Relaxed surfaces of K2GeBr4Cl2 (I4/mmm)

Miller indices refer to the conventional cell with roughly a = 7.2 Å, c = 9.8 Å. A slab's termination, or an adsorbate's site, needn't be the most stable one. Unless it was free, the lattice is the bulk crystal's, which may come from another functional.

A (101) slab (8 Br, 4 Cl, 2 Ge and 4 K atoms), relaxed in r2SCAN+rVV10 with the first 8 atoms held:
18
Lattice="7.0735 0 0 3.3843 6.2114 0 0 0 24.2781" pbc="T T F"
Cl 2.096 1.245 10.601
Br 5.481 1.215 10.644
Br 3.689 4.232 10.644
K 7.226 4.292 10.686
K 3.842 2.282 13.592
Br 7.379 2.342 13.634
Br 5.587 5.359 13.634
Cl 8.972 5.329 13.677
Br 3.708 0.148 7.809
Br 1.904 3.185 7.809
Cl 5.319 3.159 7.882
K 0.252 0.15 8.095
Ge 3.696 2.195 9.187
Ge 7.372 4.379 15.091
K 0.358 0.213 16.184
Cl 5.749 3.414 16.396
Br 3.975 0.214 16.469
Br 2.09 3.388 16.469

A (101) slab with CO added as an adsorbate (8 Br, 1 C, 4 Cl, 2 Ge, 4 K and 1 O atoms), relaxed in r2SCAN+rVV10 with the first 9 atoms held:
20
Lattice="7.0735 0 0 3.3843 6.2114 0 0 0 24.2781" pbc="T T F"
Br 3.708 0.148 6.559
Br 1.904 3.185 6.559
Cl 5.319 3.159 6.632
K 0.252 0.15 6.845
Ge 3.696 2.195 7.937
Cl 2.096 1.245 9.351
Br 5.481 1.215 9.394
Br 3.689 4.232 9.394
K 7.226 4.292 9.436
Br 5.807 5.496 12.277
K 3.85 2.391 12.386
Br 7.328 2.365 12.431
Cl 9.159 5.183 12.568
Ge 7.393 4.405 13.871
K 0.48 0.145 14.945
Cl 5.585 3.611 15.067
Br 4.068 0.269 15.21
Br 1.909 3.306 15.399
C 6.592 1.429 17.564
O 6.116 2.032 18.385

A (101) slab (8 Br, 4 Cl, 2 Ge and 4 K atoms), relaxed in r2SCAN+rVV10 with the first 9 atoms held:
18
Lattice="7.0735 0 0 3.3843 6.2114 0 0 0 24.2781" pbc="T T F"
Br 3.708 0.148 6.559
Br 1.904 3.185 6.559
Cl 5.319 3.159 6.632
K 0.252 0.15 6.845
Ge 3.696 2.195 7.937
Cl 2.096 1.245 9.351
Br 5.481 1.215 9.394
Br 3.689 4.232 9.394
K 7.226 4.292 9.436
Br 5.805 5.493 12.279
K 3.851 2.386 12.387
Br 7.327 2.358 12.429
Cl 9.159 5.177 12.57
Ge 7.392 4.397 13.876
K 0.477 0.142 14.943
Cl 5.585 3.604 15.07
Br 4.079 0.261 15.208
Br 1.91 3.288 15.391
